Relaxed structures from a DFT study of these cases:
- a layer of atomic H on the Ir(111) surface; 10.3 H atoms/nm²
- subsurface interstitial H under the Ir(111) surface
- inward diffusion of H at the Ir(111) surface
- outward diffusion of H at the Ir(111) surface
- the transition state for diffusion of H into the Ir(111) surface

They can include metastable forms, forms that only their symmetry keeps from distorting, and reference structures, such as a clean host or a free molecule. Many lattices were held, and may come from another functional. Learned potentials proposed many of the starting structures, and made any amorphous part.

A slab (6 H and 54 Ir atoms), relaxed in rev-vdW-DF2 with the first 18 atoms held:
60
Lattice="8.1915 0 0 -4.0958 7.0941 0 0 0 24.6" pbc="T T F"
Ir 1.365 0.788 5.5
Ir 4.096 0.788 5.5
Ir 6.826 0.788 5.5
Ir 0 3.153 5.5
Ir 2.731 3.153 5.5
Ir 5.461 3.153 5.5
Ir -1.365 5.518 5.5
Ir 1.365 5.518 5.5
Ir 4.096 5.518 5.5
Ir 0 0 7.73
Ir 2.731 0 7.73
Ir 5.461 0 7.73
Ir -1.365 2.365 7.73
Ir 1.365 2.365 7.73
Ir 4.096 2.365 7.73
Ir -2.73 4.729 7.73
Ir 0 4.729 7.73
Ir 2.73 4.729 7.73
Ir -0.003 1.574 9.93
Ir 2.732 1.576 9.937
Ir 5.463 1.572 9.938
Ir -1.364 3.941 9.938
Ir 4.097 3.94 9.929
Ir -2.73 6.302 9.94
Ir 0 6.307 9.927
Ir 2.732 6.307 9.939
Ir 1.364 3.943 9.953
Ir 1.372 0.788 12.162
Ir 4.09 0.783 12.165
Ir 6.834 0.786 12.176
Ir 0.006 3.155 12.164
Ir 2.724 3.152 12.152
Ir 5.461 3.158 12.161
Ir -1.366 5.52 12.166
Ir 1.367 5.522 12.174
Ir 4.104 5.519 12.169
Ir 4.048 2.383 14.34
Ir 2.737 0 14.41
Ir -1.332 2.37 14.361
Ir 1.371 2.353 14.417
Ir 0.008 4.718 14.402
Ir 2.723 4.734 14.4
Ir 5.465 4.717 14.396
Ir -4.091 7.085 14.401
Ir 1.374 7.072 14.385
H 5.409 1.707 15.392
Ir 4.088 3.958 16.55
Ir 0 1.554 16.583
Ir 2.773 1.578 16.641
Ir -1.352 3.938 16.609
Ir 1.376 3.925 16.619
Ir -2.718 6.238 16.591
Ir -0.006 6.263 16.568
Ir 2.754 6.277 16.657
Ir 5.52 1.473 17.05
H 1.435 0.743 17.635
H 6.233 2.811 17.947
H 4.009 1.616 17.974
H 1.354 3.894 18.225
H 2.745 6.261 18.26

A slab (6 H and 54 Ir atoms), relaxed in rev-vdW-DF2 with the first 18 atoms held:
60
Lattice="8.1915 0 0 -4.0958 7.0941 0 0 0 24.6" pbc="T T F"
Ir 1.365 0.788 5.5
Ir 4.096 0.788 5.5
Ir 6.826 0.788 5.5
Ir 0 3.153 5.5
Ir 2.731 3.153 5.5
Ir 5.461 3.153 5.5
Ir -1.365 5.518 5.5
Ir 1.365 5.518 5.5
Ir 4.096 5.518 5.5
Ir 0 0 7.73
Ir 2.731 0 7.73
Ir 5.461 0 7.73
Ir -1.365 2.365 7.73
Ir 1.365 2.365 7.73
Ir 4.096 2.365 7.73
Ir -2.73 4.729 7.73
Ir 0 4.729 7.73
Ir 2.73 4.729 7.73
Ir -0.005 1.578 9.933
Ir 2.732 1.578 9.935
Ir 5.462 1.575 9.936
Ir -1.365 3.941 9.937
Ir 1.364 3.941 9.946
Ir 4.095 3.941 9.937
Ir -2.731 6.304 9.937
Ir 0.001 6.307 9.934
Ir 2.729 6.31 9.935
Ir 1.373 0.791 12.154
Ir 4.089 0.794 12.167
Ir 6.829 0.787 12.175
Ir 0 3.152 12.173
Ir 2.734 3.153 12.164
Ir 5.461 3.157 12.169
Ir -1.371 5.525 12.161
Ir 1.362 5.523 12.171
Ir 4.102 5.524 12.164
Ir -0.001 0.004 14.394
Ir 2.729 0.005 14.399
Ir 5.468 0.006 14.395
Ir 1.367 2.364 14.391
Ir 4.099 2.362 14.396
Ir 6.827 2.353 14.39
Ir 0.008 4.729 14.375
Ir 2.723 4.728 14.377
Ir 5.454 4.731 14.387
Ir 0.001 1.585 16.605
Ir 2.726 1.592 16.595
Ir 1.365 3.938 16.608
Ir -1.338 3.989 16.555
Ir 4.071 3.969 16.569
Ir -2.733 6.258 16.579
Ir -0.011 6.26 16.566
Ir 2.739 6.251 16.605
Ir 5.481 1.558 16.66
H 1.34 0.826 17.645
H 4.131 0.804 17.649
H 5.393 3.164 17.609
H 6.847 1.354 17.795
H 1.336 3.905 18.212
H 2.732 6.084 18.202

A slab (6 H and 54 Ir atoms), relaxed in rev-vdW-DF2 with the first 18 atoms held:
60
Lattice="8.1915 0 0 -4.0958 7.0941 0 0 0 24.6" pbc="T T F"
Ir 1.365 0.788 5.5
Ir 4.096 0.788 5.5
Ir 6.826 0.788 5.5
Ir 0 3.153 5.5
Ir 2.731 3.153 5.5
Ir 5.461 3.153 5.5
Ir -1.365 5.518 5.5
Ir 1.365 5.518 5.5
Ir 4.096 5.518 5.5
Ir 0 0 7.73
Ir 2.731 0 7.73
Ir 5.461 0 7.73
Ir -1.365 2.365 7.73
Ir 1.365 2.365 7.73
Ir 4.096 2.365 7.73
Ir -2.73 4.729 7.73
Ir 0 4.729 7.73
Ir 2.73 4.729 7.73
Ir -0.003 1.575 9.932
Ir 2.732 1.577 9.935
Ir 5.463 1.573 9.936
Ir -1.364 3.941 9.937
Ir 4.096 3.942 9.932
Ir -2.729 6.302 9.941
Ir 0 6.306 9.931
Ir 2.732 6.307 9.937
Ir 1.364 3.942 9.953
Ir 1.373 0.787 12.16
Ir 4.089 0.788 12.164
Ir 6.834 0.785 12.175
Ir 0.004 3.155 12.167
Ir 2.725 3.152 12.152
Ir 5.462 3.157 12.162
Ir -1.367 5.522 12.17
Ir 1.366 5.52 12.171
Ir 4.103 5.519 12.169
Ir 4.045 2.39 14.343
Ir 2.739 0.002 14.418
Ir -1.333 2.371 14.358
Ir 1.369 2.355 14.41
Ir 0.01 4.726 14.401
Ir 2.734 4.734 14.406
Ir 5.463 4.721 14.398
Ir -4.086 7.089 14.402
Ir 1.377 7.055 14.371
H 5.385 1.622 15.347
Ir -0.008 1.576 16.591
Ir 2.751 1.592 16.624
Ir -1.325 3.948 16.589
Ir 1.388 3.929 16.622
Ir 4.094 3.95 16.58
Ir -2.716 6.25 16.588
Ir 0.009 6.265 16.584
Ir 2.766 6.286 16.651
Ir 5.56 1.515 16.998
H 1.388 0.756 17.622
H 5.483 3.176 17.739
H 4.059 0.863 17.773
H 1.388 3.918 18.227
H 2.763 6.272 18.254

A slab (6 H and 54 Ir atoms), relaxed in rev-vdW-DF2 with the first 18 atoms held:
60
Lattice="8.1915 0 0 -4.0958 7.0941 0 0 0 24.6" pbc="T T F"
Ir 1.365 0.788 5.5
Ir 4.096 0.788 5.5
Ir 6.826 0.788 5.5
Ir 0 3.153 5.5
Ir 2.731 3.153 5.5
Ir 5.461 3.153 5.5
Ir -1.365 5.518 5.5
Ir 1.365 5.518 5.5
Ir 4.096 5.518 5.5
Ir 0 0 7.73
Ir 2.731 0 7.73
Ir 5.461 0 7.73
Ir -1.365 2.365 7.73
Ir 1.365 2.365 7.73
Ir 4.096 2.365 7.73
Ir -2.73 4.729 7.73
Ir 0 4.729 7.73
Ir 2.73 4.729 7.73
Ir -0.005 1.575 9.93
Ir 2.731 1.579 9.935
Ir 5.462 1.576 9.936
Ir -1.364 3.941 9.946
Ir 1.365 3.941 9.948
Ir 4.095 3.94 9.93
Ir -2.732 6.304 9.936
Ir 0.001 6.307 9.927
Ir 2.73 6.308 9.939
Ir 1.37 0.788 12.153
Ir 4.093 0.784 12.164
Ir 6.83 0.789 12.174
Ir 2.732 3.145 12.167
Ir 0.002 3.15 12.177
Ir 5.462 3.154 12.169
Ir -1.368 5.523 12.161
Ir 1.363 5.518 12.176
Ir 4.101 5.521 12.159
Ir 5.484 0 14.38
Ir 1.372 2.365 14.396
Ir 4.09 2.379 14.368
Ir 6.824 2.362 14.39
Ir 0.006 4.717 14.378
Ir 2.724 4.733 14.387
Ir 5.459 4.73 14.387
Ir -4.093 7.092 14.393
Ir -1.384 7.093 14.374
H 4.085 0.808 15.933
Ir 4.087 3.993 16.543
Ir 0 1.57 16.561
Ir -1.363 3.981 16.584
Ir 1.377 3.957 16.617
Ir 0.005 6.204 16.584
Ir -2.736 6.272 16.592
Ir 2.733 6.303 16.629
Ir 2.689 1.64 16.717
Ir 5.517 1.607 16.715
H 1.562 0.672 17.73
H 4.105 1.839 17.842
H 6.574 2.577 17.777
H 1.367 3.959 18.221
H 2.703 6.334 18.232

A slab (6 H and 54 Ir atoms), relaxed in rev-vdW-DF2 with the first 18 atoms held:
60
Lattice="8.1915 0 0 -4.0958 7.0941 0 0 0 24.6" pbc="T T F"
Ir 1.365 0.788 5.5
Ir 4.096 0.788 5.5
Ir 6.826 0.788 5.5
Ir 0 3.153 5.5
Ir 2.731 3.153 5.5
Ir 5.461 3.153 5.5
Ir -1.365 5.518 5.5
Ir 1.365 5.518 5.5
Ir 4.096 5.518 5.5
Ir 0 0 7.73
Ir 2.731 0 7.73
Ir 5.461 0 7.73
Ir -1.365 2.365 7.73
Ir 1.365 2.365 7.73
Ir 4.096 2.365 7.73
Ir -2.73 4.729 7.73
Ir 0 4.729 7.73
Ir 2.73 4.729 7.73
Ir -0.004 1.575 9.929
Ir 2.731 1.579 9.935
Ir 5.463 1.576 9.936
Ir -1.364 3.941 9.945
Ir 1.365 3.941 9.948
Ir 4.095 3.94 9.931
Ir -2.732 6.303 9.936
Ir 0.001 6.307 9.927
Ir 2.73 6.308 9.94
Ir 1.37 0.788 12.154
Ir 4.092 0.785 12.163
Ir 6.831 0.791 12.175
Ir 2.732 3.144 12.169
Ir 0.002 3.15 12.176
Ir 5.461 3.155 12.168
Ir -1.368 5.522 12.161
Ir 1.364 5.518 12.176
Ir 4.101 5.52 12.161
Ir 5.484 0 14.379
Ir 1.373 2.364 14.396
Ir 4.091 2.378 14.368
Ir 6.824 2.362 14.392
Ir -2.73 4.728 14.387
Ir 0.008 4.715 14.377
Ir 2.723 4.732 14.389
Ir -4.094 7.09 14.393
Ir -1.383 7.091 14.374
H 4.092 0.805 15.926
Ir 4.089 3.991 16.542
Ir 0.001 1.564 16.561
Ir -1.361 3.977 16.588
Ir 1.378 3.951 16.616
Ir 0.007 6.2 16.584
Ir -2.732 6.265 16.589
Ir 2.733 6.3 16.629
Ir 2.697 1.636 16.712
Ir 5.523 1.602 16.719
H 1.498 0.714 17.705
H 4.098 1.795 17.85
H 6.489 2.631 17.804
H 1.382 3.938 18.221
H 2.707 6.32 18.232

A slab (6 H and 54 Ir atoms), relaxed in rev-vdW-DF2 with the first 18 atoms held:
60
Lattice="8.1915 0 0 -4.0958 7.0941 0 0 0 24.6" pbc="T T F"
Ir 1.365 0.788 5.5
Ir 4.096 0.788 5.5
Ir 6.826 0.788 5.5
Ir 0 3.153 5.5
Ir 2.731 3.153 5.5
Ir 5.461 3.153 5.5
Ir -1.365 5.518 5.5
Ir 1.365 5.518 5.5
Ir 4.096 5.518 5.5
Ir 0 0 7.73
Ir 2.731 0 7.73
Ir 5.461 0 7.73
Ir -1.365 2.365 7.73
Ir 1.365 2.365 7.73
Ir 4.096 2.365 7.73
Ir -2.73 4.729 7.73
Ir 0 4.729 7.73
Ir 2.73 4.729 7.73
Ir -0.002 1.577 9.933
Ir 2.731 1.578 9.937
Ir 5.462 1.575 9.935
Ir -1.364 3.943 9.937
Ir 1.366 3.94 9.933
Ir 4.094 3.942 9.934
Ir -2.73 6.303 9.936
Ir -0.001 6.305 9.933
Ir 2.731 6.307 9.938
Ir 1.373 0.779 12.162
Ir 4.089 0.791 12.174
Ir 6.829 0.789 12.181
Ir -0.04 3.129 12.152
Ir 2.77 3.127 12.156
Ir 5.458 3.157 12.175
Ir -1.379 5.528 12.17
Ir 4.107 5.525 12.174
Ir 1.366 5.566 12.155
H 1.358 3.936 13.112
Ir 0 0.003 14.403
Ir 2.733 0.007 14.419
Ir 5.466 0.004 14.41
Ir 1.37 2.329 14.439
Ir 4.097 2.362 14.417
Ir 6.821 2.36 14.4
Ir -0.02 4.748 14.417
Ir 5.458 4.729 14.399
Ir 2.753 4.753 14.433
Ir -0.033 1.586 16.592
Ir 2.732 1.607 16.629
Ir 5.497 1.552 16.627
Ir 1.367 3.94 16.638
Ir -1.335 3.963 16.592
Ir 4.074 3.97 16.594
Ir -2.737 6.26 16.596
Ir -0.005 6.27 16.59
Ir 2.746 6.309 16.646
H 1.358 0.795 17.633
H 5.506 3.16 17.637
H 4.11 0.799 17.652
H 1.369 3.945 18.242
H 2.738 6.298 18.25

A slab (6 H and 54 Ir atoms), relaxed in rev-vdW-DF2 with the first 18 atoms held:
60
Lattice="8.1915 0 0 -4.0958 7.0941 0 0 0 24.6" pbc="T T F"
Ir 1.365 0.788 5.5
Ir 4.096 0.788 5.5
Ir 6.826 0.788 5.5
Ir 0 3.153 5.5
Ir 2.731 3.153 5.5
Ir 5.461 3.153 5.5
Ir -1.365 5.518 5.5
Ir 1.365 5.518 5.5
Ir 4.096 5.518 5.5
Ir 0 0 7.73
Ir 2.731 0 7.73
Ir 5.461 0 7.73
Ir -1.365 2.365 7.73
Ir 1.365 2.365 7.73
Ir 4.096 2.365 7.73
Ir -2.73 4.729 7.73
Ir 0 4.729 7.73
Ir 2.73 4.729 7.73
Ir -0.004 1.578 9.936
Ir 2.733 1.577 9.938
Ir 5.463 1.575 9.938
Ir -1.364 3.941 9.94
Ir 1.367 3.94 9.943
Ir 4.095 3.94 9.935
Ir -2.731 6.303 9.936
Ir 0.001 6.306 9.936
Ir 2.729 6.308 9.939
Ir 1.371 0.782 12.148
Ir 4.09 0.792 12.171
Ir 6.828 0.789 12.178
Ir 2.735 3.145 12.169
Ir -0.002 3.152 12.168
Ir 5.459 3.152 12.173
Ir -1.376 5.527 12.155
Ir 1.366 5.524 12.17
Ir 4.105 5.522 12.157
Ir -0.003 0.003 14.411
Ir 2.737 0.005 14.428
Ir 5.466 0.002 14.404
Ir 1.37 2.286 14.368
Ir 4.096 2.361 14.412
Ir 6.822 2.358 14.394
Ir 5.46 4.725 14.404
Ir -0.051 4.767 14.354
Ir 2.792 4.77 14.37
H 1.369 3.933 15.028
Ir -0.024 1.605 16.593
Ir 2.726 1.627 16.64
Ir 5.495 1.556 16.613
Ir -1.319 3.966 16.598
Ir 4.056 3.969 16.602
Ir -2.739 6.262 16.59
Ir 0.008 6.259 16.598
Ir 2.741 6.305 16.656
Ir 1.361 3.946 16.89
H 1.371 0.781 17.629
H 4.11 0.799 17.629
H 5.505 3.154 17.614
H 2.749 6.298 18.257
H 1.337 3.93 18.476
